Relaxed structures from a DFT study of O on As's site at the As core of the 90° Shockley partial in GaAs (F-43m)

They can include metastable forms and reference structures, such as a clean host or a free molecule. Learned potentials proposed many of the starting structures, and made any amorphous part.

The host after the guest has left (288 As and 288 Ga atoms), relaxed in r2SCAN:
576
Lattice="19.6274 -19.6999 0.0151 21.968 19.6999 -0.0305 0 0 16.0337" pbc="T T T"
As 20.422 -16.836 0.01
Ga 22.709 -15.994 0.013
As 15.659 -13.565 0.009
As 22.614 -13.539 0.007
Ga 17.977 -12.733 0.011
As 10.973 -10.275 0.021
As 17.962 -10.27 0.008
Ga 20.281 -9.445 0.005
As 20.326 -6.986 0.005
Ga 15.705 -6.162 0.001
Ga 22.644 -6.156 0
Ga 29.516 -6.198 0.003
Ga 8.609 -6.13 0.017
As 29.585 -3.757 0.001
As 36.287 -3.831 0.033
As 8.522 -3.666 0.021
As 15.831 -3.7 -0.001
As 22.764 -3.7 0.001
Ga 3.837 -2.875 0.017
Ga 18.192 -2.885 0.003
As 18.519 -0.437 0.002
As 25.345 -0.41 -0.01
Ga 1.146 0.412 0.02
Ga 35.99 0.363 0.043
As 21.13 2.863 -0.004
As 28.084 2.863 0.005
As 14.35 2.999 -0.006
Ga 16.641 3.748 -0.005
Ga 23.462 3.702 -0.002
As 30.56 6.121 0.027
As 16.711 6.181 -0.001
As 23.579 6.158 -0.004
Ga 32.911 6.928 0.003
Ga 19.009 6.985 -0.008
Ga 25.908 6.978 0.002
As 19.034 9.429 -0.006
As 25.95 9.439 -0.004
Ga 14.439 10.219 0.011
Ga 21.333 10.254 -0.008
Ga 28.277 10.257 0.005
As 14.421 12.653 0.037
As 21.303 12.704 -0.01
As 28.259 12.724 -0.008
Ga 16.717 13.445 0.001
Ga 23.602 13.534 -0.012
As 23.507 15.988 -0.016
Ga 18.893 16.782 -0.011
Ga 31.883 -2.979 0.076
As 3.497 -0.42 0.073
Ga 7.906 0.425 0.072
Ga 30.482 3.642 0.06
As 32.305 -0.588 0.19
Ga 13.896 0.616 0.251
Ga 11.628 0.619 1.33
Ga 12.185 -6.074 1.947
As 12.246 -3.583 1.863
As 28.748 -0.464 1.925
As 34.745 -0.529 1.887
As 10.961 2.937 1.904
Ga 8.701 7.029 1.948
As 16.969 -16.839 2.01
Ga 19.267 -15.998 2.015
As 19.16 -13.543 2.013
As 26.042 -13.495 1.99
Ga 14.457 -12.772 2.016
Ga 21.463 -12.717 2.01
As 14.464 -10.283 2.009
As 21.438 -10.263 2.008
As 28.316 -10.241 1.987
Ga 16.797 -9.451 2.015
Ga 30.629 -9.482 1.993
Ga 9.818 -9.407 2.028
Ga 23.74 -9.43 2.007
As 30.632 -7.058 1.993
As 16.844 -6.98 2.02
As 23.776 -6.98 2.004
As 9.836 -6.91 2.016
Ga 19.181 -6.165 2.013
Ga 26.084 -6.166 1.996
As 5.046 -3.674 2.029
As 19.307 -3.704 2.02
As 26.178 -3.714 1.99
Ga 21.645 -2.868 2.008
Ga 28.486 -2.915 1.989
Ga 35.162 -2.92 2.002
Ga 14.682 -2.831 1.984
As 21.915 -0.416 2.015
Ga 17.484 0.415 2.026
Ga 24.247 0.434 1.995
Ga 39.341 0.412 1.996
As 31.694 2.744 2.05
As 4.233 2.876 2.004
As 17.708 2.866 2.001
As 24.597 2.876 2.007
Ga 34.149 3.529 1.994
Ga 20.016 3.694 2.003
Ga 26.965 3.692 2.02
Ga 6.484 3.768 1.965
Ga 13.208 3.827 1.974
As 34.092 6.044 1.991
As 20.128 6.146 1.998
As 13.267 6.244 1.999
As 27.067 6.156 2.011
Ga 29.419 6.949 2.039
Ga 15.577 6.986 2.002
Ga 22.437 6.981 2.001
As 15.589 9.418 2.008
As 22.481 9.437 1.998
As 29.459 9.435 2.012
Ga 17.888 10.225 2.004
Ga 24.793 10.268 2
As 17.862 12.664 2.008
As 24.777 12.728 1.996
Ga 20.143 13.513 1.995
Ga 27.092 13.562 1.999
As 20.049 15.963 1.993
Ga 22.322 16.804 1.988
As 22.033 19.263 1.996
Ga 32.913 -6.232 2.066
As 32.897 -3.797 2.126
Ga 7.362 -2.807 2.064
As 15.181 -0.41 2.065
Ga 31.091 0.316 2.147
Ga 4.657 0.433 2.067
As 7.045 -0.349 2.205
As 11.758 -0.369 3.665
Ga 11.184 -2.771 3.92
Ga 27.678 0.391 3.917
Ga 35.863 0.385 3.859
Ga 9.852 3.818 3.934
As 9.843 6.246 3.947
As 20.431 -16.827 4.025
Ga 22.717 -15.989 4.023
As 15.677 -13.552 4.018
As 22.612 -13.54 4.016
Ga 17.994 -12.725 4.018
Ga 24.902 -12.712 4.01
As 10.982 -10.278 4.022
As 17.974 -10.265 4.016
As 24.869 -10.269 4.008
Ga 27.165 -9.465 3.996
Ga 13.306 -9.41 4.006
Ga 20.291 -9.444 4.013
As 20.336 -6.986 4.012
As 27.172 -7.035 4
As 13.331 -6.916 3.987
Ga 29.484 -6.316 3.994
Ga 22.651 -6.154 4.008
Ga 15.687 -6.127 4.023
Ga 8.683 -6.02 4.026
As 29.488 -3.906 3.974
As 36.274 -3.766 4.007
As 15.782 -3.657 4.034
As 22.773 -3.7 4.006
As 8.71 -3.507 4.032
Ga 3.813 -2.883 4.023
Ga 18.164 -2.864 4.023
Ga 25.091 -2.871 3.995
As 3.482 -0.426 4.029
As 25.357 -0.42 3.987
As 38.223 -0.435 3.978
Ga 1.157 0.424 4.018
Ga 20.834 0.418 4.043
As 28.141 2.825 4.012
As 35.435 2.828 3.991
As 14.282 2.88 3.963
As 21.132 2.866 4.01
As 7.567 2.999 3.993
Ga 16.582 3.686 4
Ga 23.463 3.707 4.006
Ga 37.751 3.688 3.984
As 16.683 6.135 4.003
As 30.594 6.07 4.043
As 23.586 6.166 4.004
Ga 32.937 6.922 3.997
Ga 12.138 7.032 4.001
Ga 18.987 6.953 4.003
Ga 25.914 6.997 4.005
As 19.025 9.4 4.002
As 12.136 9.456 4.002
As 25.97 9.464 4.002
Ga 14.448 10.214 4.011
Ga 21.322 10.243 4.002
Ga 28.301 10.302 4.004
As 14.438 12.642 4.027
As 21.296 12.697 3.999
As 28.316 12.786 3.997
Ga 16.713 13.491 4.002
Ga 23.594 13.527 3.997
As 23.49 15.982 3.995
Ga 18.896 16.81 3.988
Ga 31.711 -3.029 4.142
As 18.487 -0.416 4.08
Ga 14.059 0.414 4.059
Ga 30.582 3.565 4.07
Ga 8.062 0.616 4.269
As 31.21 -0.624 4.587
Ga 10.324 0.614 5.35
As 28.943 -0.603 5.751
As 34.895 -0.466 5.892
As 10.939 2.936 5.916
As 16.96 -16.833 6.035
Ga 19.265 -16 6.035
As 19.157 -13.544 6.028
As 26.039 -13.494 6.029
Ga 14.504 -12.722 6.023
Ga 21.461 -12.721 6.025
As 21.436 -10.265 6.021
As 14.487 -10.249 6.01
As 28.314 -10.246 6.002
Ga 30.619 -9.464 6.024
Ga 9.82 -9.407 6.022
Ga 16.817 -9.436 6.02
Ga 23.737 -9.435 6.012
As 16.862 -6.973 6.014
As 23.772 -6.986 6.013
As 30.621 -7.038 6.024
As 9.837 -6.912 6.026
Ga 32.927 -6.281 6.046
Ga 19.196 -6.159 6.017
Ga 26.081 -6.186 6.007
Ga 12.183 -6.073 6.011
As 5.024 -3.697 6.019
As 19.326 -3.702 6.015
As 26.163 -3.739 6.004
As 12.237 -3.578 6.007
Ga 28.473 -3.002 5.964
Ga 21.667 -2.868 6.016
Ga 35.125 -2.934 5.991
Ga 7.332 -2.828 6.018
As 21.981 -0.421 6.023
Ga 24.311 0.432 6.007
Ga 39.321 0.418 5.996
As 4.224 2.888 6.019
As 17.685 2.859 6.012
As 24.609 2.879 6.004
Ga 13.231 3.733 5.974
Ga 20.004 3.684 6.009
Ga 26.971 3.693 5.984
Ga 34.245 3.669 6.016
Ga 6.49 3.769 6.024
As 20.121 6.139 6.008
As 34.151 6.138 6.003
As 13.254 6.178 5.993
As 27.071 6.157 6.002
Ga 8.704 7.019 5.968
Ga 15.559 6.964 6.004
Ga 22.431 6.975 6.004
Ga 29.419 6.964 6.012
As 15.584 9.4 6.009
As 22.477 9.431 6.004
As 29.458 9.445 6.005
Ga 17.882 10.218 6
Ga 24.79 10.259 6.003
As 17.863 12.659 5.991
As 24.769 12.717 6
Ga 20.142 13.52 6
Ga 27.083 13.545 5.995
As 20.047 15.974 5.994
Ga 22.323 16.816 5.999
As 22.038 19.277 5.998
As 32.904 -3.854 6.08
Ga 14.646 -2.801 6.062
As 6.792 -0.408 6.105
Ga 4.497 0.437 6.056
Ga 17.321 0.417 6.081
As 31.915 2.798 6.088
As 14.925 -0.347 6.2
Ga 32.625 0.404 6.284
As 10.199 -0.398 7.67
Ga 10.84 -2.796 7.921
As 25.525 -0.416 7.945
Ga 27.931 0.421 7.917
Ga 35.972 0.402 7.883
Ga 9.867 3.788 7.935
As 20.42 -16.832 8.049
Ga 22.709 -15.992 8.042
As 15.672 -13.551 8.037
As 22.614 -13.537 8.032
Ga 17.989 -12.724 8.036
Ga 24.896 -12.671 8.022
As 10.981 -10.257 8.031
As 17.97 -10.26 8.03
As 24.88 -10.23 8.02
Ga 13.317 -9.435 8.019
Ga 20.289 -9.439 8.027
Ga 27.185 -9.423 8.006
As 13.362 -6.956 7.996
As 20.337 -6.978 8.026
As 27.215 -6.978 8.015
Ga 15.711 -6.155 8.023
Ga 29.523 -6.186 8.026
Ga 8.611 -6.13 8.032
Ga 22.658 -6.15 8.022
As 36.276 -3.809 7.972
As 8.524 -3.665 8.038
As 15.837 -3.694 8.02
As 22.791 -3.69 8.021
As 29.582 -3.735 8.015
Ga 3.837 -2.873 8.036
Ga 18.2 -2.879 8.025
Ga 25.122 -2.859 8.013
As 18.53 -0.432 8.024
As 38.269 -0.445 8.016
Ga 20.863 0.415 8.014
As 35.427 2.827 8.03
As 7.622 2.895 8.006
As 21.134 2.864 8.011
As 28.174 2.866 7.962
As 14.346 2.999 8.011
Ga 30.578 3.633 8.022
Ga 23.465 3.703 8.004
Ga 37.746 3.685 8.028
Ga 16.636 3.752 8.012
As 30.591 6.117 8.006
As 9.836 6.219 7.968
As 16.707 6.183 8.012
As 23.579 6.158 8.008
Ga 12.136 7 7.996
Ga 19.005 6.986 8.009
Ga 25.909 6.976 8.004
Ga 32.932 6.953 7.999
As 12.134 9.43 8.005
As 19.034 9.428 8.007
As 25.952 9.438 8.007
Ga 14.446 10.195 8.015
Ga 21.331 10.258 8.006
Ga 28.277 10.261 8.008
As 14.434 12.622 8.03
As 21.303 12.709 8.005
As 28.259 12.727 8.004
Ga 16.718 13.454 7.989
Ga 23.602 13.538 8.005
As 23.506 15.993 8.002
Ga 18.889 16.792 7.998
Ga 31.905 -3.041 8.138
As 3.491 -0.418 8.097
Ga 1.138 0.417 8.065
Ga 7.909 0.427 8.09
Ga 13.892 0.616 8.269
As 32.47 -0.656 8.525
Ga 11.627 0.619 9.349
As 34.7 -0.664 9.676
As 12.246 -3.582 9.882
As 10.96 2.936 9.921
As 19.147 -13.558 10.041
As 26.042 -13.493 10.011
Ga 14.452 -12.779 10.042
Ga 21.453 -12.722 10.035
As 14.464 -10.287 10.033
As 21.438 -10.265 10.029
As 28.31 -10.239 10.009
Ga 16.796 -9.454 10.037
Ga 30.615 -9.474 10.023
Ga 9.82 -9.405 10.042
Ga 23.742 -9.425 10.028
As 16.848 -6.981 10.04
As 23.789 -6.973 10.026
As 30.614 -7.045 10.03
As 9.837 -6.909 10.033
Ga 19.186 -6.164 10.033
Ga 12.185 -6.072 9.967
Ga 26.099 -6.149 10.02
As 5.044 -3.677 10.046
As 19.322 -3.701 10.038
As 26.215 -3.694 10.023
Ga 35.159 -3.072 9.995
Ga 21.667 -2.864 10.025
Ga 28.532 -2.891 10.033
Ga 14.682 -2.83 10.002
As 21.991 -0.416 10.01
As 28.832 -0.438 10.003
Ga 17.484 0.42 10.041
Ga 24.364 0.421 9.973
As 4.237 2.875 10.026
As 17.708 2.871 10.017
As 24.621 2.873 9.996
Ga 34.081 3.577 10.016
Ga 20.018 3.698 10.016
Ga 26.986 3.677 9.99
Ga 6.486 3.769 9.985
Ga 13.207 3.825 9.992
As 27.078 6.147 10
As 34.077 6.075 10
As 13.267 6.241 10.017
As 20.127 6.15 10.014
Ga 8.699 7.03 9.97
Ga 15.578 6.982 10.019
Ga 22.438 6.982 10.013
Ga 29.422 6.961 10.015
As 15.59 9.411 10.023
As 22.48 9.438 10.012
As 29.459 9.443 10.01
Ga 17.885 10.228 10.012
Ga 24.794 10.265 10.011
As 17.858 12.667 10.004
As 24.776 12.725 10.011
Ga 20.139 13.517 10.007
Ga 27.092 13.559 10.014
As 20.039 15.962 10.004
Ga 22.312 16.805 10.002
As 21.984 19.255 10.016
As 16.945 -16.886 10.056
Ga 19.242 -16.015 10.057
Ga 32.928 -6.345 10.074
As 32.924 -3.938 10.127
Ga 7.361 -2.81 10.081
As 15.182 -0.409 10.081
Ga 39.247 0.346 10.116
Ga 4.657 0.431 10.089
As 31.645 2.814 10.073
As 7.046 -0.352 10.222
Ga 31.117 0.403 10.241
As 11.758 -0.37 11.683
Ga 11.182 -2.771 11.937
As 20.433 -16.84 12.046
Ga 22.716 -15.988 12.042
As 15.605 -13.66 12.041
As 22.617 -13.537 12.035
Ga 17.936 -12.785 12.04
Ga 24.907 -12.697 12.028
As 10.978 -10.277 12.043
As 17.948 -10.309 12.034
As 24.886 -10.246 12.028
Ga 20.271 -9.466 12.032
Ga 13.301 -9.415 12.027
Ga 27.185 -9.42 12.017
As 20.332 -7.002 12.03
As 27.216 -6.974 12.024
As 13.33 -6.919 12.005
Ga 22.65 -6.156 12.027
Ga 29.524 -6.183 12.034
Ga 15.685 -6.13 12.039
Ga 8.682 -6.024 12.043
As 36.319 -3.792 12.015
As 15.783 -3.658 12.049
As 22.787 -3.699 12.026
As 29.606 -3.733 12.042
As 8.708 -3.511 12.049
Ga 3.806 -2.889 12.039
Ga 18.166 -2.863 12.033
Ga 25.111 -2.861 12.026
As 37.973 -0.476 12.016
As 3.472 -0.432 12.042
As 25.407 -0.411 12.014
Ga 34.549 0.316 11.992
Ga 1.137 0.404 12.029
Ga 20.859 0.416 12.029
Ga 27.74 0.433 12.016
As 35.203 2.72 12.02
As 14.286 2.88 11.979
As 21.143 2.865 12.015
As 28.101 2.872 12.025
As 7.571 2.995 12.01
Ga 37.643 3.535 12.018
Ga 16.585 3.69 12.018
Ga 23.478 3.7 12.008
Ga 9.854 3.817 11.953
As 16.683 6.14 12.024
As 30.563 6.138 12.041
As 9.844 6.243 11.964
As 23.592 6.16 12.011
Ga 32.92 6.925 12.023
Ga 12.138 7.029 12.018
Ga 18.987 6.959 12.019
Ga 25.923 6.985 12.008
As 19.021 9.408 12.017
As 12.136 9.451 12.018
As 25.972 9.455 12.011
Ga 14.454 10.191 12.037
Ga 21.32 10.245 12.016
Ga 28.303 10.294 12.016
As 21.289 12.697 12.014
As 28.315 12.78 12.012
Ga 16.717 13.475 12.009
Ga 23.589 13.523 12.012
As 23.482 15.976 12.009
Ga 18.934 16.866 12.01
Ga 31.909 -2.944 12.11
As 18.504 -0.416 12.081
Ga 14.06 0.414 12.075
Ga 30.487 3.669 12.076
As 14.448 12.608 12.057
As 32.167 -0.491 12.217
Ga 8.064 0.613 12.283
Ga 10.328 0.613 13.371
Ga 39.261 0.334 13.912
As 10.943 2.935 13.933
As 16.934 -16.897 14.042
Ga 19.233 -16.023 14.036
As 19.142 -13.564 14.041
As 26.042 -13.493 14.043
Ga 14.442 -12.787 14.037
Ga 21.449 -12.728 14.037
As 14.46 -10.296 14.023
As 21.434 -10.269 14.036
As 28.315 -10.242 14.017
Ga 16.792 -9.466 14.033
Ga 30.617 -9.459 14.032
Ga 9.817 -9.411 14.046
Ga 23.739 -9.426 14.027
As 16.849 -6.995 14.028
As 23.784 -6.973 14.031
As 30.623 -7.032 14.036
As 9.835 -6.915 14.046
Ga 19.184 -6.173 14.029
Ga 12.181 -6.074 14.027
Ga 26.094 -6.148 14.027
As 5.022 -3.703 14.034
As 19.316 -3.712 14.025
As 26.207 -3.695 14.032
As 12.236 -3.579 14.022
Ga 35.202 -3.032 14.046
Ga 21.655 -2.875 14.024
Ga 28.52 -2.872 14.038
Ga 7.33 -2.832 14.034
As 21.959 -0.425 14.025
As 28.814 -0.426 14.036
Ga 24.28 0.434 14.008
As 4.231 2.885 14.031
As 17.692 2.86 14.025
As 24.595 2.88 14.023
Ga 34.061 3.551 14.05
Ga 13.234 3.731 13.99
Ga 20.013 3.683 14.019
Ga 26.948 3.708 14.029
Ga 6.494 3.769 14.038
As 20.125 6.14 14.021
As 34.072 6.057 14.036
As 13.258 6.174 14.007
As 27.062 6.168 14.026
Ga 8.705 7.022 13.982
Ga 15.561 6.965 14.029
Ga 22.439 6.97 14.018
Ga 29.407 6.975 14.047
As 15.584 9.401 14.044
As 22.478 9.428 14.018
As 29.452 9.452 14.03
Ga 17.881 10.222 14.021
Ga 24.792 10.252 14.017
As 17.855 12.663 14.018
As 24.768 12.711 14.014
Ga 20.138 13.515 14.021
Ga 27.082 13.538 14.012
As 20.043 15.959 14.014
Ga 22.316 16.809 14.017
As 22.017 19.263 14.009
Ga 32.927 -6.284 14.063
As 32.937 -3.869 14.101
Ga 14.646 -2.801 14.075
As 6.793 -0.411 14.117
Ga 4.497 0.432 14.063
Ga 17.329 0.417 14.085
As 31.63 2.801 14.096
As 34.895 -0.649 14.191
As 14.931 -0.347 14.213
Ga 31.171 0.361 14.244
As 10.197 -0.399 15.689
Ga 10.839 -2.797 15.937
Ga 24.895 -12.673 16.034
As 24.879 -10.232 16.033
Ga 13.307 -9.448 16.03
Ga 27.183 -9.426 16.02
As 13.357 -6.965 16.009
As 27.21 -6.984 16.028
Ga 25.084 -2.862 16.024
As 38.302 -0.458 16.015
Ga 20.845 0.416 16.022
Ga 27.666 0.428 15.986
As 35.405 2.784 16.014
As 7.623 2.894 16.021
Ga 37.718 3.671 16.008
Ga 9.869 3.788 15.95
As 9.838 6.219 15.981
Ga 12.139 6.998 16.007
As 12.138 9.427 16.01
